Relaxed structures: Im-3m Nb(111) on Fm-3m ZrO2(111)

4 cells of Nb(111) on 7 of ZrO2(111), with [1-10] along [2-31]; the film is strained by +2.0% and +2.0% in the plane and −2.9% along its normal. The learned potential PET-MAD placed the film on the substrate, for up to three pairs of terminations. DFT then relaxed up to 6 Å on each side of the interface, with the rest of the substrate held and the rest of the film rigid, and the same atoms of each slab alone.

The interface (Nb52O98Zr49), relaxed in r2SCAN+rVV10:
199
Lattice="-1.7963 9.3339 0 -7.1852 -6.2226 0 0 0 44.8" pbc="T T F"
O -7.182 -4.148 6.586
O -5.386 -1.037 6.586
O -1.793 -1.037 6.586
O -7.182 2.074 6.586
O -3.59 2.074 6.586
O -5.386 5.186 6.586
O -1.793 5.186 6.586
Zr -5.391 -3.12 7.38
Zr -7.187 -0.008 7.38
Zr -3.594 -0.008 7.38
Zr -5.391 3.103 7.38
Zr -1.798 3.103 7.38
Zr -3.594 6.214 7.38
Zr -1.798 9.326 7.38
O -7.183 -2.076 8.12
O -3.591 -2.076 8.12
O -5.387 1.035 8.12
O -1.794 1.035 8.12
O -7.183 4.146 8.12
O -3.591 4.146 8.12
O -1.794 7.258 8.12
O -5.388 -3.113 9.527
O -7.184 -0.002 9.527
O -3.592 -0.002 9.527
O -5.388 3.109 9.527
O -1.796 3.109 9.527
O -3.592 6.221 9.527
O -1.796 9.332 9.527
Zr -7.19 -2.076 10.273
Zr -3.597 -2.076 10.273
Zr -5.393 1.035 10.273
Zr -1.801 1.035 10.273
Zr -7.19 4.146 10.273
Zr -3.597 4.146 10.273
Zr -1.801 7.257 10.273
O -7.184 -4.15 11.002
O -5.388 -1.039 11.002
O -1.796 -1.039 11.002
O -7.184 2.073 11.002
O -3.592 2.072 11.002
O -5.388 5.184 11.002
O -1.796 5.184 11.002
O -7.185 -2.074 12.472
O -3.593 -2.074 12.472
O -5.389 1.037 12.472
O -1.796 1.037 12.472
O -7.185 4.148 12.472
O -3.593 4.148 12.472
O -1.796 7.26 12.472
Zr -7.185 -4.148 13.205
Zr -5.389 -1.037 13.205
Zr -1.796 -1.037 13.205
Zr -7.185 2.074 13.205
Zr -3.593 2.074 13.205
Zr -5.389 5.186 13.205
Zr -1.796 5.186 13.205
O -5.389 -3.111 13.939
O -7.185 0 13.939
O -3.593 0 13.939
O 0 0 13.939
O -5.389 3.111 13.939
O -1.796 3.111 13.939
O -3.593 6.223 13.939
O -7.185 -4.148 15.405
O -5.389 -1.037 15.405
O -1.796 -1.037 15.405
O -7.185 2.074 15.405
O -3.593 2.074 15.405
O -5.389 5.186 15.405
O -1.796 5.186 15.405
Zr -5.389 -3.111 16.139
Zr -7.185 0 16.139
Zr -3.593 0 16.139
Zr 0 0 16.139
Zr -5.389 3.111 16.139
Zr -1.796 3.111 16.139
Zr -3.593 6.223 16.139
O -7.185 -2.074 16.872
O -3.593 -2.074 16.872
O -5.389 1.037 16.872
O -1.796 1.037 16.872
O -7.185 4.148 16.872
O -3.593 4.148 16.872
O -1.796 7.26 16.872
O -5.389 -3.111 18.339
O -7.185 0 18.339
O -3.593 0 18.339
O 0 0 18.339
O -5.389 3.111 18.339
O -1.796 3.111 18.339
O -3.593 6.223 18.339
Zr -7.185 -2.074 19.072
Zr -3.593 -2.074 19.072
Zr -5.389 1.037 19.072
Zr -1.796 1.037 19.072
Zr -7.185 4.148 19.072
Zr -3.593 4.148 19.072
Zr -1.796 7.26 19.072
O -7.185 -4.148 19.805
O -5.389 -1.037 19.805
O -1.796 -1.037 19.805
O -7.185 2.074 19.805
O -3.593 2.074 19.805
O -5.389 5.186 19.805
O -1.796 5.186 19.805
O -7.192 -2.148 21.26
O -3.534 -2.108 21.277
O -1.797 1.037 21.292
O -5.323 1.07 21.261
O -3.651 4.116 21.277
O -7.184 4.215 21.279
O -1.857 7.301 21.262
Zr -5.389 5.185 21.938
Zr -7.193 -4.135 21.982
Zr -5.411 -0.955 22.046
Zr -1.784 -1.038 21.982
Zr -7.243 2.012 22.049
Zr -3.598 2.062 21.984
Zr -1.716 5.164 22.047
O -7.184 -0.002 22.433
O -7.15 -6.183 22.759
O -5.385 -3.005 22.751
O -3.577 -0.052 22.76
O -5.479 3.064 22.755
O -1.851 3.124 22.761
O -3.504 6.167 22.756
O -5.391 5.189 24.105
O -7.184 -4.055 24.234
O -1.719 -1.085 24.24
O -3.673 2.026 24.243
O -5.505 -0.822 24.315
O -7.321 1.859 24.31
O -1.548 5.179 24.314
Zr -5.374 -3.108 24.802
Zr -5.386 3.127 24.805
Zr -3.599 6.211 24.809
Zr -7.105 -6.099 24.951
Zr -3.53 -0.136 24.966
Zr -1.942 3.127 24.967
O -3.637 -2.142 25.648
O -1.794 1.038 25.574
O -7.111 4.141 25.628
O -3.631 4.219 25.634
Zr -7.188 0.001 25.734
O -6.629 -2.167 26.231
O -5.608 1.569 26.236
O -2.147 6.82 26.233
Nb -4.891 -1.822 27.511
Nb -6.782 2.935 27.485
Nb -2.713 5.133 27.511
Nb -1.791 1.051 27.614
Nb -7.845 -2.556 28.034
Nb -4.657 0.7 28.023
Nb -1.87 8.071 28.03
Nb -5.365 5.176 28.517
Nb -7.196 -0.004 29.117
Nb -6.346 -4.616 29.242
Nb -2.616 -1.52 29.234
Nb -3.601 2.996 29.231
Nb -5.323 -1.979 30.179
Nb -1.784 1.031 30.22
Nb -6.384 2.602 30.182
Nb -2.646 5.615 30.178
Nb -4.516 0.575 31.048
Nb -1.82 8.254 31.047
Nb -0.845 3.628 31.065
Nb -5.369 5.189 31.099
Nb -6.296 -4.645 32.026
Nb -2.67 -1.541 32.026
Nb -7.169 0.013 31.993
Nb -3.587 3.093 32.039
Nb -5.374 -2.045 32.899
Nb -1.781 1.066 32.899
Nb -6.272 2.622 32.899
Nb -2.679 5.733 32.899
Nb -4.477 0.548 33.828
Nb -0.884 3.659 33.828
Nb -5.375 5.215 33.828
Nb -1.782 8.326 33.828
Nb -6.274 -4.637 34.754
Nb -2.681 -1.525 34.754
Nb -7.172 0.03 34.754
Nb -3.579 3.142 34.754
Nb -5.374 -2.042 35.644
Nb -1.782 1.069 35.644
Nb -6.273 2.625 35.644
Nb -2.68 5.736 35.644
Nb -4.47 0.549 36.686
Nb -0.877 3.661 36.686
Nb -5.368 5.216 36.686
Nb -1.776 8.328 36.686
Nb -6.266 -4.638 37.462
Nb -2.673 -1.526 37.462
Nb -7.164 0.029 37.462
Nb -3.571 3.141 37.462
Nb -5.371 -2.04 38.138
Nb -1.778 1.071 38.138
Nb -6.269 2.627 38.138
Nb -2.677 5.738 38.138

The strained slab of Im-3m Nb(111) alone (Nb52), relaxed in r2SCAN+rVV10:
52
Lattice="-1.7963 9.3339 0 -7.1852 -6.2226 0 0 0 24" pbc="T T F"
Nb -5.386 -2.087 6.791
Nb -1.794 1.024 6.791
Nb -6.285 2.58 6.791
Nb -2.692 5.691 6.791
Nb -4.488 0.508 7.493
Nb -0.895 3.62 7.493
Nb -5.386 5.175 7.493
Nb -1.793 8.287 7.493
Nb -6.286 -4.684 8.242
Nb -2.693 -1.573 8.242
Nb -7.184 -0.017 8.242
Nb -3.591 3.094 8.242
Nb -5.387 -2.089 9.288
Nb -1.794 1.022 9.288
Nb -6.285 2.578 9.288
Nb -2.692 5.689 9.288
Nb -4.488 0.505 10.189
Nb -0.896 3.617 10.189
Nb -5.387 5.172 10.189
Nb -1.794 8.284 10.189
Nb -6.284 -4.68 11.095
Nb -2.692 -1.569 11.095
Nb -7.182 -0.013 11.095
Nb -3.59 3.098 11.095
Nb -5.383 -2.076 12.001
Nb -1.79 1.035 12.001
Nb -6.281 2.59 12.001
Nb -2.688 5.702 12.001
Nb -4.486 0.517 12.929
Nb -0.893 3.628 12.929
Nb -5.384 5.184 12.929
Nb -1.791 8.295 12.929
Nb -6.283 -4.668 13.856
Nb -2.69 -1.557 13.856
Nb -7.181 -0.001 13.856
Nb -3.588 3.11 13.856
Nb -5.383 -2.074 14.746
Nb -1.791 1.037 14.746
Nb -6.282 2.593 14.746
Nb -2.689 5.704 14.746
Nb -4.479 0.518 15.788
Nb -0.886 3.629 15.788
Nb -5.377 5.185 15.788
Nb -1.785 8.296 15.788
Nb -6.275 -4.669 16.564
Nb -2.682 -1.558 16.564
Nb -7.173 -0.002 16.564
Nb -3.58 3.109 16.564
Nb -5.38 -2.072 17.24
Nb -1.788 1.04 17.24
Nb -6.278 2.595 17.24
Nb -2.686 5.706 17.24
